Relaxed structures: amorphous Ge34Se50Te16

A learned potential made each cell by melting and quenching, and DFT then relaxed it at 0 K.

A cell of the glass, with its volume free (Ge34Se50Te16), relaxed in r2SCAN+rVV10:
100
Lattice="14.4188 0 0 0 14.4188 0 0 0 14.4188" pbc="T T T"
Te 10.755 3.458 0.025
Se 5.221 10.485 0.128
Te 4.647 5.962 0.64
Se 2.101 2.562 0.705
Te 13.311 6.683 0.695
Ge 14.231 9.157 0.854
Se 11.366 14.224 0.87
Te 7.794 7.147 1.102
Se 12.381 10.589 1.331
Ge 5.239 0.529 1.562
Se 3.867 8.029 1.883
Se 7.075 13.441 1.876
Se 5.91 2.769 1.969
Se 9.887 8.323 2.092
Se 0.822 5.546 2.161
Ge 5.695 11.551 2.188
Se 3.415 12.137 2.663
Te 0.436 0.175 2.986
Se 0.849 9.45 2.996
Se 12.458 2.741 3.091
Ge 12.278 0.296 3.182
Ge 2.012 7.405 3.166
Se 9.928 11.916 3.293
Se 3.785 14.337 3.355
Se 8.919 1.316 3.504
Se 6.48 10.035 3.873
Se 9.105 4.983 4
Ge 4.971 3.17 4.106
Ge 10.2 7.148 4.127
Se 2.577 3.385 4.178
Ge 10.406 2.972 4.262
Se 5.463 5.424 4.691
Te 12.56 7.854 4.712
Ge 10.313 14.035 4.748
Ge 8.529 10.805 4.769
Se 13.801 4.633 5.647
Se 2.03 7.113 5.59
Te 0.405 0.367 5.715
Ge 3.303 5.09 5.668
Se 5.661 1.653 5.834
Te 8.904 8.455 6.09
Se 1.353 10.996 6.208
Ge 13.358 2.443 6.449
Se 10.926 2.219 6.461
Te 12.196 11.789 6.508
Te 8.223 12.729 6.728
Te 4.488 8.419 6.919
Ge 11.517 8.418 7.234
Se 4.527 12.45 7.436
Ge 5.481 3.195 7.653
Te 7.644 4.631 7.695
Ge 3.135 10.501 7.68
Se 3.383 4.33 7.915
Ge 13.373 5.119 7.977
Ge 14.37 11.84 7.968
Te 10.916 5.933 8.24
Ge 10.349 12.194 8.298
Ge 6.478 11.524 8.414
Se 6.321 9.182 8.611
Se 13.666 2.884 8.778
Se 0.564 6.649 8.818
Se 0.529 14 8.75
Se 10.804 14.304 9.261
Se 5.764 1.793 9.616
Ge 2.961 14.183 9.589
Te 10.049 10.009 9.677
Se 14.363 10.383 9.838
Te 6.776 5.792 9.994
Ge 2.332 10.348 10.024
Se 6.983 12.495 10.541
Se 10.026 3.462 10.638
Se 3.228 8.354 10.85
Ge 5.964 3.609 11.164
Ge 14.402 6.761 11.195
Se 12.438 8.202 11.167
Se 2.964 12.265 11.3
Se 1.693 1.197 11.418
Ge 8.162 10.593 11.44
Ge 11.026 14.024 11.62
Se 13.698 4.497 11.752
Se 6.703 8.76 11.848
Ge 0.442 13.374 11.79
Se 12.767 1.127 11.953
Se 3.774 4.024 12.047
Ge 11.395 4.707 12.173
Se 11.837 11.888 12.252
Ge 9.167 2.446 12.6
Se 8.95 0.102 12.683
Ge 1.889 7.529 12.741
Te 10.85 7.177 12.844
Ge 3.158 1.916 13.17
Se 7.071 3.286 13.251
Se 1.089 9.755 13.411
Se 4.68 0.156 13.684
Se 9.03 10.78 13.678
Ge 7.211 9.271 14.112
Ge 2.161 5.023 14.332
Se 0.599 13.175 14.339
Ge 12.967 1.622 14.394
Ge 12.812 12.472 14.391

A cell of the glass, with its volume free (Ge34Se50Te16), relaxed in r2SCAN+rVV10:
100
Lattice="14.4428 0 0 0 14.4428 0 0 0 14.4428" pbc="T T T"
Ge 2.298 1.707 0.166
Se 3.525 3.776 0.746
Se 7.782 8.849 1.012
Se 12.244 1.541 1.095
Ge 5.892 2.594 1.156
Se 6.557 5.07 1.463
Ge 5.6 10.049 1.48
Ge 7.8 13.645 1.473
Ge 9.613 10.303 1.683
Se 8.691 1.408 1.761
Te 13.505 11.865 1.935
Ge 13.561 0.04 2.342
Te 1.743 0.3 2.286
Se 4.613 8.067 2.335
Se 5.776 13.894 2.756
Se 0.514 4.207 2.864
Se 10.113 5.19 2.854
Se 9.228 12.279 2.868
Ge 2.834 3.777 3.078
Te 0.593 8.283 3.143
Se 11.103 9.074 3.148
Ge 7.792 5.065 3.443
Ge 5.478 11.652 3.395
Se 3.111 11.447 3.681
Ge 3.031 9.059 3.839
Ge 9.955 7.208 4.053
Se 3.573 1.844 4.272
Se 3.991 5.389 4.386
Se 12.754 0.489 4.53
Te 14.265 11.185 4.539
Se 7.636 7.211 4.58
Te 0.302 5.998 4.678
Se 7.324 3.237 4.893
Se 8.981 14.348 5.349
Ge 4.98 3.457 5.364
Se 6.679 11.023 5.394
Te 0.308 13.763 5.544
Se 10.626 3.169 5.976
Se 11.298 6.801 6.052
Te 3.758 8.298 6.227
Te 11.11 11.046 6.396
Ge 7.309 13.07 6.435
Se 5.381 0.045 6.463
Te 14.315 3.068 6.778
Ge 9.676 1.331 7.129
Se 1.446 8.788 7.123
Ge 9.742 5.03 7.307
Ge 10.66 8.706 7.442
Ge 7.398 6.21 7.481
Se 3.526 11.884 7.648
Se 4.679 3.539 7.766
Se 8.346 8.491 7.867
Te 0.984 5.277 8.04
Ge 5.921 1.561 8.202
Se 11.347 0.132 8.321
Se 1.936 0.858 8.28
Ge 10.284 12.429 8.445
Se 14.205 11.519 8.515
Se 7.893 12.509 8.671
Se 8.151 2.197 8.758
Ge 1.919 10.511 8.764
Se 12.313 8.101 9.116
Ge 3.233 13.602 9.269
Ge 13.746 3.732 9.392
Se 5.044 9.025 9.472
Te 10.96 4.772 9.558
Ge 12.899 10.227 10.007
Se 5.275 0.359 10.223
Te 7.311 5.666 10.371
Se 1.963 6.987 10.542
Ge 9.79 7.141 10.464
Te 1.485 1.919 10.623
Ge 2.943 9.166 10.605
Se 11 11.574 10.56
Ge 0.173 13.842 10.946
Ge 6.312 7.939 11.162
Se 2.383 12.58 11.191
Se 7.83 9.769 11.48
Se 11.979 1.632 11.637
Ge 4.148 2.19 11.64
Se 13.998 9.849 12.059
Ge 0.357 7.545 12.209
Te 13.199 5.604 12.393
Te 9.886 14.391 12.501
Se 10.602 7.11 12.912
Se 5.13 7.341 13.12
Ge 3.463 9.073 13.062
Se 6.802 2.814 13.189
Ge 9.171 8.984 13.268
Se 0.652 2.941 13.409
Se 14.388 13.59 13.435
Se 3.954 0.513 13.474
Ge 13.34 1.229 13.456
Ge 8.047 5.143 13.513
Te 7.398 13.072 13.488
Se 10.162 3.93 13.777
Ge 8.96 1.922 13.869
Se 10.654 10.701 14.071
Se 4.397 11.018 14.087
Se 1.624 8.083 14.196

A cell of the glass, with its volume free (Ge34Se50Te16), relaxed in r2SCAN+rVV10:
100
Lattice="14.6256 0 0 0 14.6256 0 0 0 14.6256" pbc="T T T"
Te 5.314 3.053 0.239
Se 10.975 10.318 0.408
Ge 13.039 11.571 0.512
Se 10.229 3.419 0.581
Se 1.604 1.332 0.736
Ge 4.746 9.106 0.767
Se 6.654 13.855 0.987
Ge 3.404 14.172 1.139
Ge 6.246 5.97 1.368
Ge 10.013 1.178 1.483
Ge 8.872 7.932 1.671
Ge 6.238 1.331 2.046
Se 2.772 8.947 2.081
Se 1.611 12.732 2.08
Te 3.299 4.887 2.33
Te 14.588 5.819 2.341
Se 6.439 8.434 2.376
Ge 2.606 2.413 2.649
Ge 10.986 10.95 2.693
Te 11.886 5.739 2.75
Se 13.316 11.361 2.901
Se 8.602 5.705 2.958
Se 9.596 12.83 3.125
Te 12.032 1.332 3.188
Se 8.262 1.748 3.167
Ge 2.894 11.097 3.153
Se 4.411 1.109 3.603
Se 5.157 11.66 3.677
Se 9.998 9.337 4.095
Se 0.963 2.275 4.35
Ge 0.714 4.636 4.579
Ge 11.642 7.615 4.567
Ge 11.103 14.035 4.575
Te 3.065 5.649 5.155
Ge 8.894 5.538 5.344
Te 13.896 8.687 5.337
Se 2.086 10.795 5.384
Se 9.825 3.38 5.673
Se 12.749 12.709 5.708
Ge 4.387 11.114 5.877
Se 9.841 0.013 6.541
Te 13.569 4.625 6.483
Se 6.853 5.676 6.55
Se 10.316 7.066 6.458
Se 6.79 1.777 6.89
Se 5.253 9.156 6.934
Ge 14.437 6.964 7.223
Se 4.639 12.893 7.432
Ge 11.412 13.236 7.594
Se 2.969 2.398 7.668
Ge 7.508 3.825 7.901
Te 2.295 6.613 7.924
Se 1.338 13.787 7.877
Se 6.882 12.414 7.962
Te 10.073 3.779 8.272
Se 13.862 10.742 8.308
Se 10.093 11.326 8.265
Ge 5.143 1.976 8.552
Ge 6.237 10.279 8.795
Ge 1.409 4.18 9.112
Ge 2.36 0.73 9.352
Se 8.164 9.03 9.436
Ge 14.416 12.808 9.395
Ge 11.817 10.295 9.472
Se 12.475 14.19 9.494
Ge 13.672 7.312 9.573
Se 11.378 7.923 9.592
Se 5.996 3.839 9.764
Se 4.611 0.226 10.039
Se 13.57 4.987 10.186
Te 6.998 6.918 10.179
Se 4.643 10.288 10.583
Se 0.574 8.418 11.028
Se 0.968 1.411 11.087
Te 3.149 4.828 11.188
Te 9.787 4.488 11.387
Se 0.804 12.354 11.474
Se 11.892 10.898 11.747
Se 7.193 13.009 11.916
Ge 14.204 10.39 12.009
Se 10.16 0.65 12.337
Ge 10.492 6.956 12.339
Ge 5.982 11.026 12.402
Ge 13.826 4.907 12.574
Ge 6.944 7.426 12.788
Ge 2.805 1.993 12.942
Te 7.088 2.112 12.981
Ge 10.88 2.78 13.035
Se 13.264 2.683 13.087
Se 3.653 14.098 13.071
Se 1.532 4.791 13.215
Te 8.034 9.702 13.211
Ge 6.02 14.434 13.383
Se 12.594 6.671 13.542
Te 4.483 7.137 13.689
Se 8.24 6.031 14.247
Se 4.408 11.163 14.213
Se 0.128 10.157 14.283
Se 12.77 13.745 14.355
Ge 10.219 13.788 14.371

A cell of the glass, with its volume free (Ge34Se50Te16), relaxed in r2SCAN+rVV10:
100
Lattice="14.5759 0 0 0 14.5759 0 0 0 14.5759" pbc="T T T"
Se 9.755 6.904 0.134
Te 11.268 12.646 0.181
Se 6.594 1.153 0.316
Te 10.937 2.611 0.675
Ge 2.856 1.595 0.988
Se 8.936 10.346 1.042
Ge 14.177 7.199 1.075
Te 13.099 9.589 1.078
Se 0.18 2.286 1.418
Se 7.638 4.283 1.573
Ge 5.992 2.621 2.121
Se 12.744 5.574 2.085
Ge 9.596 8.211 2.114
Se 3.86 3.616 2.203
Se 2.226 12.508 2.43
Se 6.28 12.775 2.38
Se 1.449 7.167 2.617
Se 13.292 13.436 2.679
Se 7.271 7.784 2.833
Se 9.399 0.049 2.899
Ge 11.764 8.991 3.233
Ge 13.947 1.05 3.322
Ge 4.293 12.044 3.526
Se 4.521 9.71 3.686
Ge 14.265 6.167 3.814
Se 12.11 2.444 3.945
Ge 7.294 14.256 3.939
Se 9.849 5.706 4.143
Ge 6.882 9.98 4.147
Se 5.924 1.57 4.24
Se 11 10.918 4.412
Ge 1.694 13.224 4.648
Ge 10.558 0.838 4.807
Ge 12.796 12.478 4.801
Se 1.162 0.967 4.858
Ge 7.811 6.563 4.874
Se 12.981 7.866 5.019
Ge 2.751 5.15 5.07
Se 0.333 4.528 5.306
Se 6.183 4.971 5.484
Se 3.856 13.062 5.638
Se 0.22 11.692 5.801
Ge 11.603 5.775 6.019
Te 7.61 12.958 6.127
Se 9.271 2.221 6.229
Se 11.704 13.941 6.314
Se 3.457 3.2 6.414
Te 7.239 8.464 6.645
Te 2.929 7.327 6.837
Ge 5.37 6.627 7.052
Ge 8.043 0.576 7.467
Se 10.545 7.376 7.538
Se 6.139 1.858 8.112
Te 14.12 2.619 8.236
Ge 2.183 2.462 8.252
Se 13.436 9.281 8.345
Ge 11.645 11.353 8.341
Se 2.659 0.104 8.434
Te 14.061 5.387 8.542
Se 9.199 10.79 8.777
Se 9.049 3.978 9.101
Se 5.373 5.717 9.233
Se 2.467 11.034 9.154
Ge 4.905 0.192 9.301
Se 9.29 0.1 9.408
Ge 10.325 5.989 9.426
Se 5.838 12.553 9.384
Ge 0.582 9.662 9.811
Ge 8.222 12.62 9.911
Se 2.892 3.627 10.185
Ge 7.424 5.187 10.352
Te 6.223 9.357 10.388
Te 2.262 7.579 10.487
Te 12.359 12.684 10.593
Te 12.529 5.763 10.781
Ge 3.699 9.84 10.824
Se 8.798 7.063 10.887
Se 0.706 0.569 11.545
Se 4.683 0.581 11.694
Ge 2.663 1.909 11.784
Te 13.703 2.552 11.847
Se 10.662 9.46 12.16
Te 14.216 10.131 12.207
Te 6.009 4.157 12.26
Ge 10.655 11.838 12.343
Se 8.393 12.563 12.267
Ge 1.219 8.17 12.862
Te 6.457 8.318 12.947
Se 9.721 2.944 12.981
Ge 3.394 10.711 13.148
Se 1.932 12.535 13.162
Se 0.218 6.169 13.633
Se 2.8 3.201 13.717
Ge 8.936 8.938 13.687
Ge 3.908 13.78 13.911
Ge 7.613 3.156 14.027
Se 5.318 11.75 13.969
Se 13.384 13.834 13.967
Ge 13.11 1.637 14.235
Se 2.823 8.815 14.489

A cell of the glass, with its volume free (Ge34Se50Te16), relaxed in r2SCAN+rVV10:
100
Lattice="14.5473 0 0 0 14.5473 0 0 0 14.5473" pbc="T T T"
Se 5.856 7.094 0.056
Ge 1.567 12.961 0.12
Se 10.502 2.837 0.206
Te 14.4 2.863 0.202
Ge 3.882 10.042 0.492
Ge 9.757 11.477 0.482
Te 4.579 3.627 0.665
Se 11.944 6.432 0.675
Se 8.802 13.563 1.012
Ge 12.285 4.13 1.202
Ge 6.798 2.306 1.299
Te 6.164 9.189 1.443
Se 14.313 13.553 1.563
Se 5.707 0.003 1.728
Se 3.009 11.886 1.69
Se 13.525 9.74 1.888
Ge 2.464 3.453 2.311
Se 0.548 6.16 2.268
Te 8.06 4.745 2.379
Se 9.685 10.163 2.439
Ge 7.069 12.529 2.369
Ge 13.086 7.483 2.572
Se 2.401 1.125 3.135
Se 9.187 6.968 3.366
Ge 11.862 10.639 3.358
Se 12.095 3.73 3.554
Ge 5.126 6.081 3.567
Ge 4.527 0.437 3.794
Se 11.604 13.001 3.793
Se 3.349 8.28 3.922
Ge 9.738 3.564 3.991
Se 9.554 1.203 4.077
Ge 1.618 6.621 4.312
Se 0.503 11.747 4.627
Te 3.132 4.535 4.832
Ge 12.248 7.135 4.949
Se 3.794 13.005 4.878
Se 7.779 12.95 5.024
Se 5.748 1.952 5.196
Se 11.654 9.492 5.398
Ge 13.347 13.14 5.421
Ge 8.399 6.48 5.517
Ge 7.781 0.764 5.587
Se 6.116 9.84 5.6
Se 14.056 0.872 5.784
Se 6.111 6.175 5.83
Se 0.143 7.605 5.867
Ge 5.691 12.168 6
Se 9.237 4.304 6.198
Ge 3.949 8.918 6.186
Ge 0.38 10.381 6.667
Se 9.115 8.196 7.001
Se 2.871 10.753 7.059
Te 12.183 4.639 7.541
Se 3.517 6.988 7.594
Se 8.481 1.13 7.847
Te 12.543 12.454 7.819
Se 2.57 1.485 7.92
Ge 0.386 0.566 7.984
Te 0.283 5.076 8.184
Se 5.486 13.2 8.15
Te 9.306 11.566 8.557
Se 0.443 12.781 8.561
Ge 7.533 7.893 8.776
Ge 7.705 13.654 8.86
Se 7.347 5.533 9.188
Te 5.731 9.745 9.269
Te 12.354 8.388 9.361
Se 13.496 1.354 9.735
Ge 11.538 5.921 9.688
Ge 3.808 8.061 9.716
Ge 14.521 3.441 10.149
Ge 3.076 1.733 10.243
Te 1.491 9.149 10.153
Se 5.345 2.252 10.431
Se 10.729 12.296 10.543
Ge 9.219 6.099 10.559
Se 8.877 8.432 10.669
Se 10.028 2.124 10.897
Se 7.488 13.665 11.234
Se 2.022 3.582 11.323
Se 2.402 14.264 11.294
Se 4.367 6.661 11.502
Te 12.894 4.889 11.793
Se 12.487 8.961 11.812
Ge 10.746 10.585 12.222
Ge 5.609 0.642 12.298
Ge 5.973 8.324 12.394
Ge 10.564 3.673 12.547
Ge 2.084 9.98 12.506
Ge 9.232 0.44 12.642
Se 9.095 5.494 12.817
Se 4.391 10.69 12.755
Se 0.599 11.81 12.814
Se 8.66 10.194 13.331
Se 7.397 2.109 13.422
Te 2.638 0.635 13.713
Se 11.856 11.797 13.97
Te 13.047 0.447 14.481
Te 2.008 8.304 14.472

A cell of the glass, with its volume free (Ge34Se50Te16), relaxed in r2SCAN+rVV10:
100
Lattice="14.7888 0 0 0 14.7888 0 0 0 14.7888" pbc="T T T"
Ge 12.307 10.156 0.273
Ge 5.62 11.326 0.411
Se 3.378 14.524 0.366
Te 4.838 4.203 0.836
Se 10.682 4.593 0.77
Se 3.443 10.548 0.841
Ge 12.263 2.826 0.892
Se 10.471 8.765 0.948
Ge 2.167 12.543 0.932
Te 10.619 0.857 1.168
Ge 6.855 2.562 1.251
Se 6.856 0.213 1.678
Se 12.924 6.749 1.684
Ge 0.405 6.2 2.009
Se 13.827 10.511 2.108
Te 12.191 13.57 2.062
Se 6.985 11.353 2.338
Te 1.16 3.689 2.567
Ge 5.982 5.181 2.931
Se 6.754 7.429 3.004
Ge 13.41 2.903 3.081
Se 7.852 3.706 3.088
Ge 13.505 8.457 3.249
Se 1.552 12.717 3.202
Se 3.646 1.201 3.812
Se 0.9 7.629 3.825
Ge 5.96 12.78 4.017
Te 7.607 0.02 4.144
Ge 3.569 13.667 4.126
Te 13.49 0.674 4.351
Se 12.19 4.217 4.564
Se 3.756 9.457 4.574
Se 4.305 5.38 4.658
Ge 5.213 7.568 4.802
Se 11.824 8.805 4.895
Ge 11.233 2.001 5.297
Ge 2.105 1.068 5.857
Se 6.556 11.795 6.135
Se 0.299 10.094 6.21
Se 12.027 13.001 6.414
Se 2.874 13.393 6.359
Ge 4.975 10.096 6.467
Se 6.085 2.919 6.633
Ge 13.149 8.839 6.86
Se 0.325 3.423 6.982
Se 6.141 8.079 6.96
Se 2.435 6.577 7.237
Se 13.479 6.567 7.326
Se 8.654 14.643 7.257
Ge 4.043 1.897 7.407
Ge 14.484 1.016 7.592
Se 12.077 1.884 7.778
Ge 10.959 14.573 7.881
Se 9.3 3.671 7.975
Ge 7.682 1.944 8.109
Ge 1.112 10.407 8.402
Se 3.6 10.741 8.435
Te 5.064 14.486 8.438
Ge 4.458 5.699 8.454
Ge 12.71 12.057 8.505
Ge 0.634 6.774 8.693
Se 11.944 9.821 8.659
Ge 1.083 3.384 9.206
Se 0.179 12.409 9.255
Se 3.508 3.374 9.379
Se 9.376 6.964 9.822
Se 0.659 8.767 9.998
Se 6.639 10.132 10.05
Se 11.469 13.476 9.954
Se 0.118 1.483 10.08
Ge 8.954 4.711 10.066
Te 6.553 1.172 10.288
Se 0.406 5.263 10.497
Ge 4.366 9.43 10.486
Se 6.731 4.619 10.801
Te 3.988 6.943 10.918
Ge 7.198 7.062 11.123
Ge 4.568 12.671 11.209
Se 2.925 14.493 11.15
Se 10.531 3.718 11.655
Se 3.126 10.769 11.935
Se 9.871 9.728 11.968
Ge 7.657 10.508 12.221
Te 12.327 6.804 12.618
Se 8.048 12.768 12.658
Te 13.537 9.255 12.949
Te 2.752 2.881 13.004
Ge 2.04 0.378 13.209
Ge 10.169 7.917 13.529
Te 5.739 13.488 13.616
Ge 9.353 4.154 13.651
Se 13.762 3.045 13.794
Se 7.956 2.279 13.922
Te 8.051 6.417 13.904
Se 6.429 9.453 13.943
Te 14.418 14.696 14.006
Se 0.51 12.261 14.06
Te 11.282 12.393 14.4
Se 1.466 6.228 14.646
Ge 1.061 3.869 14.661
